Relaxed surfaces of Y2Mo3O12 (R-3c)

Miller indices refer to the conventional cell with roughly a = 9.9 Å, c = 25.7 Å. A slab's termination, or an adsorbate's site, needn't be the most stable one. Unless it was free, the lattice is the bulk crystal's, which may come from another functional.

A (01-12) slab (12 Mo, 48 O and 8 Y atoms), relaxed in r2SCAN:
68
Lattice="9.9746 0 0 0 10.3356 0 0 0 29.4605" pbc="T T F"
O 5.787 2.338 7.684
O 9.175 7.506 7.684
Mo 6.486 1.716 9.092
O 8.254 2.05 9.094
Mo 8.476 6.883 9.092
O 6.707 7.218 9.094
O 8.796 5.118 9.181
O 6.166 10.285 9.181
Y 9.848 3.321 9.821
Y 5.114 8.489 9.821
O 1.739 4.607 9.92
O 3.248 9.775 9.92
O 1.262 1.561 10.038
O 3.725 6.729 10.038
O 5.747 2.513 10.513
O 9.215 7.681 10.513
Mo 2.25 0.439 10.978
Mo 2.737 5.607 10.978
O 9.365 3.536 11.925
O 5.597 8.704 11.925
O 3.304 1.361 12.047
O 3.775 4.564 11.954
O 1.683 6.529 12.047
O 1.213 9.732 11.954
Y 4.996 2.785 12.556
Y 9.965 7.953 12.556
O 6.177 0.914 13.149
O 8.785 6.081 13.149
O 6.795 4.007 13.154
O 8.166 9.175 13.154
Mo 8.519 4.35 13.265
Mo 6.443 9.518 13.265
O 4.162 2.825 14.666
O 0.825 7.992 14.666
O 9.15 3.762 14.795
O 5.812 8.93 14.795
Mo 3.531 2.236 16.195
Mo 1.456 7.404 16.195
O 3.797 0.505 16.312
O 1.808 2.58 16.307
O 1.19 5.673 16.312
O 3.179 7.747 16.307
Y 0.009 3.801 16.905
Y 4.978 8.969 16.905
O 6.67 0.058 17.414
O 8.292 5.226 17.414
O 8.762 2.022 17.506
O 4.378 3.05 17.536
O 6.2 7.19 17.506
O 0.609 8.218 17.536
Mo 7.724 0.98 18.482
Mo 7.237 6.147 18.482
O 0.759 4.074 18.947
O 4.228 9.242 18.947
O 6.249 5.026 19.423
O 8.713 10.193 19.423
O 6.727 1.979 19.54
O 8.235 7.147 19.54
Y 4.861 3.266 19.64
Y 0.126 8.433 19.64
O 3.809 1.469 20.279
O 1.178 6.637 20.279
O 3.267 4.536 20.367
Mo 1.499 4.871 20.369
O 1.72 9.704 20.367
Mo 3.488 10.039 20.369
O 0.8 4.249 21.776
O 4.187 9.417 21.776
